Relaxed structures: amorphous SiO2/HfO2 with an oxide layer of 50% Ho and 50% Zr

Each slab has the added oxide between SiO2 below and HfO2 above. Learned potentials melted, quenched and relaxed it. DFT then relaxed only its middle, for up to 12 steps.

A slab (Hf24Ho4O110Si24Zr4), relaxed in r2SCAN:
166
Lattice="10.5 0 0 0 10.5 0 0 0 29" pbc="T T F"
O 8.393 4.509 5.035
O 8.244 7.063 5.025
O 7.973 9.884 5.109
O 0.347 5.81 5.246
O 7.394 2.097 5.377
O 5.726 4.216 5.51
O 3.001 4.612 5.539
Si 9.213 5.822 5.561
O 9.852 1.128 5.713
Si 7.237 3.66 5.814
Si 8.248 0.815 5.886
Si 8.273 8.459 5.866
O 0.649 3.451 5.957
Si 1.443 4.853 6.049
O 4.195 2.248 6.146
Si 4.308 3.884 6.233
O 9.821 8.393 6.303
Si 0.405 1.994 6.593
O 1.873 1.411 6.844
O 1.326 9.439 7.113
Si 3.43 1.327 7.234
O 9.158 5.789 7.188
O 7.431 8.527 7.282
O 3.8 10.243 7.338
O 7.784 0.582 7.439
O 7.485 3.846 7.426
O 1.698 5.361 7.58
Si 0.031 8.687 7.706
O 4.382 4.26 7.837
O 3.086 7.684 7.9
O 10.147 2.132 7.989
Si 2.68 9.255 7.961
Si 8.338 4.94 8.284
Si 7.905 9.722 8.32
Si 1.965 6.646 8.519
O 0.535 7.417 8.576
O 9.495 9.501 8.65
O 3.798 1.893 8.706
O 7.519 6.054 9.068
Si 3.991 3.412 9.218
O 9.28 4.04 9.32
O 2.291 9.958 9.449
Si 9.891 2.443 9.525
O 6.837 9.829 9.517
O 2.512 3.81 9.792
O 2.356 6.292 10.025
O 0.802 1.759 10.172
O 8.751 1.845 10.466
O 4.975 3.485 10.516
Si 1.677 0.459 10.613
Si 7.147 6.332 10.598
O 5.609 5.982 10.744
Si 1.933 4.924 10.808
Si 6.391 9.119 10.887
O 4.826 8.649 10.973
O 7.389 7.86 11.055
O 0.4 4.884 11.237
O 8.097 5.413 11.536
O 0.77 10.005 11.565
O 2.878 0.955 11.665
Ho 7.853 3.126 11.86
Zr 4.784 4.843 12.081
O 6.677 10.116 12.113
O 2.773 4.893 12.191
O 2.357 7.93 12.295
Si 3.98 8.223 12.317
O 10.28 7.734 12.402
Si 0.957 8.801 12.621
Zr 9.829 5.853 12.655
O 4.521 6.825 12.934
Si 3.584 0.623 13.084
O 6.305 4.203 13.191
O 4.043 9.585 13.206
O 5.045 1.368 13.279
Si 6.43 0.475 13.435
O 7.574 1.641 13.515
O 9.02 4.019 13.462
O 0.68 5.285 14.135
O 1.042 9.276 14.146
Ho 2.724 6.158 14.231
O 2.783 1.163 14.417
O 8.591 6.478 14.422
O 3.858 4.328 14.521
Zr 7.316 4.95 14.726
O 6.794 10.189 14.821
O 10.098 1.758 14.893
Hf 10.261 3.744 15.104
O 3.748 7.92 15.191
Hf 8.218 1.204 15.48
Hf 3.554 2.708 15.528
Ho 0.861 0.101 15.765
O 8.155 3.461 15.795
Ho 8.088 8.197 15.759
O 6.44 6.414 15.857
O 9.225 10.024 15.87
O 1.608 3.183 15.961
O 5.411 2.471 16.241
O 1.94 6.721 16.393
Si 3.017 7.968 16.565
O 10.225 4.61 16.982
O 2.269 9.193 17.331
O 9.759 7.689 17.365
O 7.585 1.39 17.452
O 0.013 1.267 17.645
O 2.955 1.836 17.609
O 4.71 4.774 17.697
Hf 0.582 6.149 17.71
Hf 5.888 6.566 17.755
O 4.038 7.55 17.824
Zr 6.16 3.165 17.915
Hf 1.178 2.939 17.992
O 7.24 8.075 17.964
O 7.249 5.035 18.144
O 1.952 4.792 18.457
Hf 8.934 1.38 18.883
O 9.945 3.178 19.12
Hf 8.876 8.059 19.154
Hf 3.71 5.042 19.422
Hf 3.189 8.668 19.436
Hf 3.37 1.276 19.484
O 7.511 2.836 19.538
O 4.793 2.882 19.479
Hf 8.604 4.554 19.536
O 9.948 6.196 19.48
O 4.545 10.086 19.506
O 9.242 10.016 19.62
O 5.265 6.351 19.759
O 1.86 10.1 19.879
O 1.845 2.517 19.969
O 2.313 6.851 20.023
O 7.701 7.254 20.737
O 10.035 8.201 21.044
O 9.512 4.247 21.304
O 4.313 4.626 21.312
O 6.944 1.244 21.421
O 9.651 1.349 21.45
O 6.842 4.691 21.431
O 4.381 8.096 21.436
Hf 0.238 10.156 21.386
O 4.331 1.246 21.472
Hf 0.89 6.715 21.638
O 1.559 4.719 21.655
Hf 5.821 2.973 21.808
Hf 5.927 6.506 21.838
Hf 0.489 2.917 21.915
O 1.631 1.06 21.98
O 1.653 8.663 22.185
Hf 5.728 10.185 22.151
Hf 8.502 7.927 22.509
O 6.526 8.454 22.64
Hf 8.413 4.619 22.833
O 9.806 6.352 22.845
O 9.241 9.827 22.948
Hf 8.281 1.306 22.986
Hf 3.107 4.722 22.957
Hf 3.206 1.442 23.119
Hf 3.347 8.068 23.095
O 4.454 3.043 23.348
O 7.175 3.058 23.316
O 7.376 6.293 23.335
O 4.532 6.334 23.357
O 2.078 6.477 23.399
O 9.65 2.976 23.468
O 1.976 3.052 23.52
O 3.908 10.023 23.543
O 6.665 0.363 23.726

A slab (Hf24Ho4O110Si24Zr4), relaxed in r2SCAN:
166
Lattice="10.5 0 0 0 10.5 0 0 0 29" pbc="T T F"
O 4.413 2.258 5.146
O 3.94 5.146 5.197
O 2.058 3.404 5.335
O 4.41 7.723 5.451
O 5.436 10.142 5.538
O 2.868 0.084 5.607
O 1.858 6.798 5.606
Si 3.628 3.621 5.68
O 9.622 7.086 5.655
O 0.536 1.276 5.844
O 7.02 7.79 5.812
Si 4.308 0.776 5.895
Si 3.434 6.524 5.933
O 0.703 9.109 6.025
Si 5.616 8.594 6.102
O 10.113 3.799 6.176
Si 0.883 2.815 6.264
O 7.891 5.193 6.285
Si 0.564 7.515 6.282
Si 1.424 10.497 6.344
Si 8.194 6.815 6.406
Si 8.693 3.921 6.949
O 8.135 2.381 6.997
O 3.928 3.719 7.269
O 4.317 1.161 7.487
O 3.536 6.479 7.542
O 5.439 8.671 7.718
O 1.507 2.741 7.781
O 0.491 7.145 7.879
O 1.609 0.13 7.966
O 6.822 0.281 8.015
O 8.406 7.182 7.987
Si 4.563 2.6 8.224
Si 7.302 1.797 8.281
O 6.127 2.892 8.322
O 8.848 4.271 8.51
Si 1.221 1.483 8.768
Si 9.74 7.282 8.925
Si 6.03 9.64 8.869
O 10.136 1.558 8.977
Si 3.631 6.498 9.163
O 5.237 6.55 9.577
O 9.824 8.757 9.61
O 4.074 2.72 9.726
O 2.81 7.827 9.714
O 7.807 1.739 9.827
O 4.866 10.238 9.842
O 7.051 8.885 9.864
Si 8.842 4.704 10.054
O 3.016 5.289 10.072
O 9.715 6.099 10.066
O 1.889 1.524 10.241
Si 9.323 1.826 10.341
O 7.335 5.034 10.546
Si 3.18 2.22 10.934
O 9.491 3.394 10.867
Si 6.04 5.964 10.874
Si 9.964 9.388 11.113
O 9.766 0.545 11.27
Si 2.396 8.144 11.252
Si 7.112 8.691 11.474
O 0.972 8.891 11.512
Si 4.638 10.2 11.46
Si 3.289 5.247 11.79
O 4.952 5.188 11.762
O 6.591 7.191 11.821
O 3.996 1.153 11.866
O 2.737 3.473 11.876
O 8.663 8.806 11.915
O 3.524 9.112 11.872
O 2.498 6.758 12.095
O 6.075 9.787 12.123
O 3.209 5.072 13.458
O 6.997 2.111 13.627
O 0.06 6.743 14.139
Hf 2.454 3.317 14.152
O 9.354 10.054 14.182
Zr 8.569 1.39 14.421
Ho 2.173 6.691 14.534
O 8.15 7.38 14.837
O 4.818 7.952 14.848
O 1.441 1.659 14.932
O 1.572 8.814 14.862
O 9.447 3.067 15.081
Zr 6.393 6.737 15.136
Zr 9.974 8.438 15.134
O 3.977 3.01 15.187
O 1.275 4.492 15.236
O 6.988 4.848 15.254
Ho 9.35 5.314 15.305
Ho 6.036 2.861 15.422
Hf 1.892 10.461 15.916
O 7.367 1.075 16.006
O 3.88 10.488 16.086
O 3.259 6.643 16.465
Ho 0.519 2.915 16.659
O 10.061 6.938 16.733
O 0.02 9.923 16.73
Zr 4.434 8.462 16.75
O 6.148 7.264 17.061
O 1.848 1.249 17.723
O 5.435 2.1 17.673
O 9.453 4.501 17.682
O 2.658 9.22 17.724
O 9.194 1.896 17.762
O 5.598 9.927 17.945
Hf 7.156 0.79 17.953
O 2.023 3.99 17.969
O 5.295 4.929 18.062
Hf 3.897 0.595 18.196
Hf 3.178 5.658 18.167
Hf 10.236 0.226 18.528
Hf 9.973 6.277 18.583
O 1.527 6.777 18.794
O 8.173 7.023 18.931
O 8.423 10.093 18.882
Hf 6.29 6.504 19.014
O 4.231 7.325 18.972
Hf 9.078 3.262 19.345
O 7.261 2.252 19.45
Hf 5.496 3.357 19.351
O 0.241 2.083 19.645
O 3.815 2.12 19.573
Hf 2.383 8.46 19.58
Hf 2.035 2.989 19.702
O 7.175 4.742 19.841
O 0.65 9.53 19.827
O 3.695 4.58 19.947
O 0.164 4.667 19.909
O 3.694 9.988 19.908
O 2.112 1.044 21.509
O 5.613 1.042 21.507
O 9.114 1.042 21.507
O 2.112 6.295 21.517
O 5.612 6.293 21.512
O 9.117 6.291 21.515
O 2.115 3.769 21.709
O 5.613 3.768 21.708
O 9.116 3.766 21.707
O 2.115 9.017 21.706
O 5.615 9.016 21.704
O 9.119 9.015 21.707
Hf 0.365 4.883 22.001
Hf 3.864 4.883 22
Hf 7.366 4.88 21.998
Hf 0.366 10.131 21.994
Hf 3.865 10.131 21.992
Hf 7.367 10.129 21.991
Hf 2.114 2.295 23.095
Hf 5.614 2.292 23.093
Hf 9.115 2.292 23.093
Hf 2.115 7.547 23.099
Hf 5.615 7.545 23.096
Hf 9.117 7.545 23.098
O 0.362 0.999 23.466
O 3.867 1 23.463
O 7.365 1 23.461
O 0.365 3.44 23.523
O 3.863 3.441 23.523
O 7.365 3.441 23.521
O 0.363 6.249 23.475
O 3.87 6.251 23.472
O 7.362 6.252 23.466
O 0.367 8.691 23.523
O 3.864 8.693 23.519
O 7.367 8.693 23.518

A slab (Hf24Ho4O110Si24Zr4), relaxed in r2SCAN:
166
Lattice="10.5 0 0 0 10.5 0 0 0 29" pbc="T T F"
O 0.461 9.756 5.077
O 0.655 1.933 5.182
O 9.621 7.134 5.272
O 3.019 0.403 5.51
O 9.746 4.379 5.576
Si 1.363 0.512 5.686
Si 9.87 8.713 5.77
O 8.379 9.39 5.76
Si 10.28 2.947 6.167
Si 9.252 5.818 6.22
O 5.738 10.232 6.189
O 7.651 5.815 6.625
O 3.642 8.702 6.628
Si 4.124 10.233 6.567
O 8.962 2.128 6.705
O 4.944 6.432 6.703
Si 7.14 9.61 6.817
O 2.16 6.698 7.166
O 0.056 8.493 7.223
O 1.25 0.537 7.302
Si 3.674 7.267 7.338
Si 6.43 6.566 7.418
O 0.745 3.134 7.482
O 6.796 8.162 7.481
O 10.139 5.967 7.576
Si 0.728 7.141 7.819
O 7.773 0.113 7.931
O 4.055 0.388 8.06
Si 8.644 1.46 8.157
Si 0.999 1.764 8.339
O 6.143 5.999 8.939
O 3.961 7.389 8.933
O 10.039 1.384 8.992
O 7.586 2.273 9.157
O 2.255 1.901 9.318
Si 3.658 1.094 9.439
O 0.849 7.323 9.391
O 4.891 2.126 9.626
Si 5.164 6.89 9.928
Si 6.394 2.004 10.207
O 3.575 0.04 10.66
O 5.792 8.221 10.706
O 4.725 5.631 10.845
O 6.47 0.529 10.985
Si 1.19 7.146 10.956
O 2.397 8.214 11.196
O 6.301 3.176 11.392
O 1.446 5.621 11.357
O 1.071 0.07 11.481
O 8.178 9.021 11.538
Si 6.607 9.414 11.538
Si 2.485 9.761 11.627
Si 5.146 4.374 11.771
O 10.448 7.716 11.833
O 3.896 3.564 12.304
O 1.305 2.617 12.357
O 8.11 6.575 12.384
Si 0.565 1.219 12.526
Si 9.01 7.95 12.456
O 9.492 1.29 12.815
Zr 1.956 4.475 12.932
O 5.893 5.208 12.992
O 6.162 9.655 13.083
O 2.978 9.844 13.134
Ho 5.621 1.412 13.279
O 3.166 6.058 13.389
Si 7.218 5.981 13.576
O 9.11 8.349 14.036
O 1.026 0.63 14.082
O 0.236 4.765 14.11
O 7.989 4.755 14.31
O 3.829 1.117 14.419
Si 2.52 0.093 14.605
O 5.456 3.097 14.599
O 6.559 7.019 14.602
Zr 4.453 5.523 14.692
O 7.228 1.111 14.855
Ho 9.463 1.165 14.929
O 2.928 4.093 15.002
Si 9.465 4.648 15.057
Ho 7.086 9.147 15.107
O 2.381 9.058 15.369
O 9.137 3.172 15.732
O 4.053 7.079 15.842
Zr 3.692 2.532 15.97
Zr 6.874 2.983 16.036
Ho 10.472 8.002 15.968
O 9.147 9.82 16.11
O 2.335 0.872 16.231
O 9.441 5.868 16.155
Si 3.743 8.58 16.222
O 5.089 9.53 16.194
O 5.449 4.644 16.443
O 5.411 1.923 16.95
O 3.18 8.727 17.734
O 3.2 3.437 17.811
O 0.342 9.154 17.84
O 7.602 1.363 17.873
O 7.485 4.013 17.866
O 7.315 9.313 17.861
O 0.228 1.218 18.04
O 0.509 6.61 17.957
Hf 5.745 0.17 18.084
O 0.341 4.05 18.054
O 7.367 6.555 18.104
Hf 9.101 10.404 18.236
Hf 1.952 0.013 18.262
Hf 5.736 5.298 18.3
Hf 9.175 5.282 18.291
O 3.837 6.13 18.306
O 3.808 0.755 18.457
Hf 2.051 5.088 18.497
O 5.396 9.028 19.412
Hf 3.786 2.487 19.548
Hf 7.398 2.629 19.531
O 5.507 3.734 19.539
Hf 3.748 7.806 19.547
Hf 7.224 7.975 19.516
Hf 0.281 2.622 19.563
Hf 0.366 7.894 19.572
O 9.066 9.008 19.704
O 9.061 3.808 19.797
O 2.042 9.075 19.835
O 5.776 1.24 19.924
O 9.046 1.243 19.998
O 1.952 1.278 19.967
O 2.082 3.79 19.995
O 2.008 6.502 20.04
O 9.201 6.48 19.95
O 5.624 6.588 20.037
O 0.326 2.408 21.672
O 3.823 2.41 21.669
O 7.325 2.411 21.67
O 0.329 7.661 21.666
O 3.826 7.66 21.667
O 7.329 7.661 21.666
O 0.323 5.133 21.866
O 3.826 5.133 21.865
O 7.324 5.133 21.864
O 0.325 10.382 21.866
O 3.825 10.383 21.862
O 7.328 10.385 21.864
Hf 2.075 6.247 22.15
Hf 2.075 0.997 22.154
Hf 5.576 0.998 22.151
Hf 9.077 0.998 22.155
Hf 5.575 6.248 22.151
Hf 9.073 6.247 22.152
Hf 0.324 3.661 23.256
Hf 3.825 3.66 23.254
Hf 7.323 3.661 23.254
Hf 0.326 8.908 23.253
Hf 3.825 8.911 23.252
Hf 7.326 8.911 23.252
O 2.075 2.365 23.627
O 5.575 2.364 23.624
O 9.077 2.366 23.627
O 2.075 7.615 23.621
O 5.578 7.617 23.622
O 9.076 7.616 23.623
O 2.075 4.806 23.677
O 5.575 4.807 23.679
O 9.072 4.806 23.68
O 2.076 10.056 23.679
O 5.575 10.057 23.676
O 9.075 10.057 23.681

A slab (Hf24Ho4O110Si24Zr4), relaxed in r2SCAN:
166
Lattice="10.5 0 0 0 10.5 0 0 0 29" pbc="T T F"
O 3.448 8.718 5.129
O 0.634 7.739 5.283
O 6.03 9.548 5.258
O 8.596 8.468 5.617
O 4.009 0.845 5.725
Si 4.506 9.771 5.84
O 7.993 0.663 5.89
Si 2.166 7.961 5.854
O 9.42 3.087 6.008
Si 7.485 9.611 6.031
O 9.349 5.873 6.1
O 2.666 6.396 6.081
O 3.148 3.468 6.192
Si 9.773 7.464 6.173
O 10.472 0.589 6.274
Si 9.185 1.55 6.568
Si 3.411 1.947 6.787
Si 9.834 4.478 6.814
Si 2.521 4.906 6.789
O 0.948 4.583 6.963
O 1.863 9.152 6.969
Si 1.078 0.036 7.33
O 2.069 1.305 7.446
O 4.611 9.432 7.438
O 7.209 9.273 7.594
O 10.144 7.732 7.75
O 4.399 2.02 8.085
O 3.348 5.159 8.146
O 8.902 1.745 8.168
O 9.188 4.302 8.302
Si 5.838 8.989 8.392
O 0.243 10.16 8.67
O 5.655 7.423 8.781
Si 10.387 8.597 9.127
Si 9.197 2.961 9.206
Si 4.079 4.901 9.525
O 5.706 5.088 9.579
Si 4.324 2.059 9.674
O 5.669 9.73 9.798
O 0.179 2.988 9.892
O 0.876 7.662 10.024
O 3.693 3.492 10.128
O 9.135 8.866 10.147
Si 5.483 6.622 10.175
O 3.209 1.149 10.406
O 5.721 1.698 10.371
O 8.124 2.955 10.384
O 3.81 6.204 10.48
Si 5.994 0.223 11.019
O 1.05 5.189 11.143
O 7.585 0.079 11.338
Si 0.506 3.677 11.324
Si 0.969 6.822 11.444
Si 9.011 9.814 11.451
O 5.784 7.175 11.614
O 10.178 0.331 11.823
Si 2.942 1.769 11.89
Si 8.134 3.24 11.993
O 1.56 2.654 12.053
O 7.455 4.682 12.206
O 9.757 3.449 12.344
O 10.084 6.963 12.281
O 2.212 7.401 12.277
O 5.288 10.423 12.437
O 2.469 0.444 12.671
O 4.028 2.594 12.716
Zr 4.019 6.631 12.83
O 7.454 2.163 12.919
O 8.715 9.038 12.899
Zr 0.574 1.096 13.544
Si 9.129 7.522 13.459
Si 7.087 5.345 13.636
O 7.672 6.847 13.55
Ho 7.295 0.254 13.774
O 2.971 5.238 13.784
O 5.463 5.271 13.802
Zr 3.668 10.065 14.097
O 4.325 8.077 14.192
Zr 4.027 3.656 14.449
O 9.358 1.02 14.57
O 1.419 10.212 14.724
O 7.845 4.627 14.876
O 9.822 7.468 14.902
O 1.171 2.361 15.116
O 5.595 10.226 15.059
O 3.615 1.346 15.184
O 5.7 2.989 15.372
O 8.393 9.617 15.801
Si 8.963 0.59 16.11
Hf 5.321 8.398 16.207
O 3.233 9.38 16.152
O 7.591 1.484 16.312
O 3.046 4.124 16.323
O 7.001 7.474 16.335
Hf 7.387 3.659 16.499
Ho 2.102 7.228 16.463
Hf 2.005 0.554 16.551
Hf 5.221 1.232 16.556
Hf 1.005 3.724 16.55
Hf 8.898 7.838 16.697
O 0.534 5.628 16.842
O 4.237 6.858 16.774
O 10.25 0.561 17.112
O 9.411 3.337 17.141
O 0.381 8.21 17.436
O 6.508 5.212 17.573
O 5.74 9.88 17.63
O 3.579 1.395 17.701
O 5.825 2.771 17.77
Ho 4.254 5.045 17.941
O 1.288 2.594 18.152
O 8.897 6.472 18.411
O 1.882 10.19 18.414
O 2.399 6.189 18.463
O 8.556 9.196 18.479
Hf 0.017 9.606 18.941
Hf 0.466 6.169 18.963
Hf 9.731 2.674 19.063
O 8.117 1.336 19.208
Hf 7.214 5.868 19.332
Hf 6.807 9.688 19.324
O 8.107 3.965 19.475
Ho 2.496 1.365 19.584
Hf 6.581 2.577 19.569
O 6.25 7.779 19.672
O 0.236 0.974 19.942
O 0.175 4.379 19.851
O 5.511 4.45 19.911
O 5.533 0.825 19.969
O 0.255 7.906 19.982
O 1.621 2.622 21.577
O 6.87 2.612 21.578
O 1.623 6.11 21.571
O 6.872 6.114 21.575
O 1.623 9.613 21.576
O 6.873 9.608 21.577
O 4.345 2.611 21.77
O 9.593 2.616 21.768
O 4.347 6.111 21.767
O 9.597 6.114 21.764
O 4.347 9.611 21.768
O 9.598 9.617 21.77
Hf 0.211 0.867 22.06
Hf 5.462 0.861 22.061
Hf 0.214 4.365 22.058
Hf 5.462 4.363 22.06
Hf 0.214 7.863 22.055
Hf 5.465 7.861 22.061
Hf 2.877 2.613 23.159
Hf 8.127 2.614 23.161
Hf 2.878 6.111 23.156
Hf 8.13 6.112 23.158
Hf 2.878 9.61 23.158
Hf 8.129 9.611 23.159
O 1.585 0.869 23.53
O 6.834 0.862 23.53
O 1.586 4.369 23.533
O 6.837 4.366 23.53
O 1.587 7.862 23.527
O 6.837 7.863 23.534
O 4.024 0.86 23.583
O 9.275 0.864 23.586
O 4.027 4.362 23.584
O 9.278 4.364 23.583
O 4.027 7.861 23.584
O 9.278 7.862 23.58

A slab (Hf24Ho4O110Si24Zr4), relaxed in r2SCAN:
166
Lattice="10.5 0 0 0 10.5 0 0 0 29" pbc="T T F"
O 6.463 9.793 5.234
O 0.962 0.732 5.287
O 8.982 10.395 5.294
O 3.79 0.089 5.515
O 9.45 2.54 5.535
O 8.366 7.775 5.471
O 7.145 3.904 5.614
O 9.337 5.275 5.844
Si 7.912 9.303 5.812
Si 9.97 1.032 5.895
O 4.889 5.607 5.918
O 4.597 8.189 5.962
Si 5.062 9.721 6.072
Si 2.286 0.317 6.151
O 4.737 3.018 6.157
Si 8.681 3.822 6.182
Si 5.747 4.28 6.349
Si 9.066 6.73 6.526
Si 4.341 6.861 6.822
O 0.046 7.358 6.856
O 1.889 9.407 6.863
O 2.49 1.681 7.025
O 2.732 6.909 7.168
Si 3.699 2.698 7.347
Si 1.471 7.931 7.42
O 7.829 9.237 7.446
O 9.979 0.842 7.51
O 5.452 10.163 7.611
O 8.748 3.639 7.802
O 8.011 6.479 7.786
O 3.157 4.156 7.887
O 6.177 4.528 7.9
O 5.326 6.929 8.132
O 0.675 4.201 8.526
Si 6.609 5.971 8.507
Si 6.807 9.943 8.501
O 4.516 2.015 8.566
O 7.759 0.688 9.008
Si 9.383 0.877 9.009
O 1.379 8.314 9.018
Si 9.71 3.764 9.114
Si 2.145 4.129 9.138
O 2.581 0.209 9.616
O 9.726 2.27 9.743
Si 3.511 1.555 9.82
O 6.538 9.047 9.802
O 10.298 10.277 9.784
Si 1.318 9.688 9.899
O 2.432 2.77 9.993
O 2.422 5.396 10.064
O 6.715 5.955 10.097
O 9.327 4.747 10.322
O 4.475 1.498 11.113
Si 6.992 8.75 11.346
Si 3.031 5.568 11.533
O 1.383 9.296 11.474
O 4.611 5.278 11.598
Si 5.989 6.131 11.564
O 8.299 7.76 11.567
O 2.861 7.122 11.849
O 5.787 7.732 11.86
Zr 8.985 5.835 11.972
O 7.55 10.05 12.101
O 0.132 7.131 12.157
Si 1.535 7.89 12.273
O 2.204 4.618 12.556
O 7.025 5.42 12.557
Si 4.836 1.625 12.68
O 6.307 2.198 13.109
Ho 9.387 9.148 13.068
O 4.024 2.967 13.364
O 4.428 0.326 13.471
O 10.198 0.645 13.507
Si 2.547 3.619 13.782
O 9.351 5.262 13.798
O 1.682 8.299 13.8
O 1.546 2.378 13.913
Ho 8.18 1.49 14.092
Si 0.701 1.217 14.666
Zr 5.676 3.65 14.718
O 7.925 10.008 14.65
O 7.632 3.486 15.108
O 2.768 4.388 15.156
O 5.304 5.459 15.24
O 9.962 8.542 15.194
O 1.727 0.165 15.418
Ho 4.277 10.496 15.53
O 10.15 1.849 15.748
Zr 8.773 5.143 15.691
O 3.571 8.448 15.731
Hf 1.475 8.589 15.661
O 7.459 6.885 15.872
O 5.176 2.139 15.978
O 0.175 4.77 16.088
Hf 8.235 8.797 16.219
Zr 5.178 7.162 16.3
O 6.016 9.246 16.482
Hf 1.953 5.098 16.872
O 1.049 7.081 16.929
O 3.571 6.428 17.314
O 8.694 10.305 17.462
O 8.814 3.986 17.624
Hf 10.237 2.433 17.735
O 3.986 0.334 17.79
O 3.632 3.806 17.762
O 8.969 7.503 17.884
Hf 4.995 2.285 18.051
O 1.216 3.58 18.257
O 5.559 7.523 18.345
Hf 5.585 9.643 18.5
O 0.564 0.865 18.615
O 6.342 3.475 18.63
O 6.527 0.891 18.716
Hf 0.284 7.312 18.878
O 1.889 8.545 19.007
O 1.797 5.868 19.126
Hf 3.546 7.196 19.218
Ho 2.425 0.146 19.409
Hf 8.504 0.173 19.353
Hf 7.964 4.082 19.431
Hf 2.812 4.012 19.55
Hf 7.806 7.304 19.569
O 9.086 2.193 19.653
O 3.812 2.169 19.845
O 6.895 5.67 19.842
O 7.1 9.183 19.75
O 9.536 5.883 19.905
O 9.67 8.954 19.949
O 4.216 9.119 19.93
O 4.149 5.473 20.023
O 3.003 0.358 21.599
O 8.256 0.364 21.584
O 3.004 3.848 21.605
O 8.256 3.86 21.585
O 3.006 7.346 21.598
O 8.258 7.358 21.582
O 0.281 0.36 21.794
O 5.527 0.36 21.782
O 0.282 3.858 21.797
O 5.529 3.858 21.788
O 0.284 7.361 21.789
O 5.53 7.356 21.778
Hf 4.409 2.108 22.084
Hf 9.665 2.11 22.076
Hf 4.411 5.606 22.083
Hf 9.667 5.61 22.073
Hf 4.413 9.106 22.076
Hf 9.668 9.11 22.073
Hf 1.749 0.356 23.185
Hf 6.997 0.361 23.167
Hf 1.747 3.855 23.189
Hf 7 3.86 23.17
Hf 1.748 7.355 23.183
Hf 7 7.359 23.165
O 8.287 2.114 23.542
O 8.288 5.614 23.537
O 3.04 9.101 23.546
O 8.287 9.111 23.534
O 0.597 2.107 23.613
O 3.04 2.1 23.563
O 5.848 2.11 23.604
O 0.596 5.61 23.61
O 3.039 5.605 23.558
O 5.849 5.613 23.604
O 0.597 9.108 23.611
O 5.849 9.11 23.597
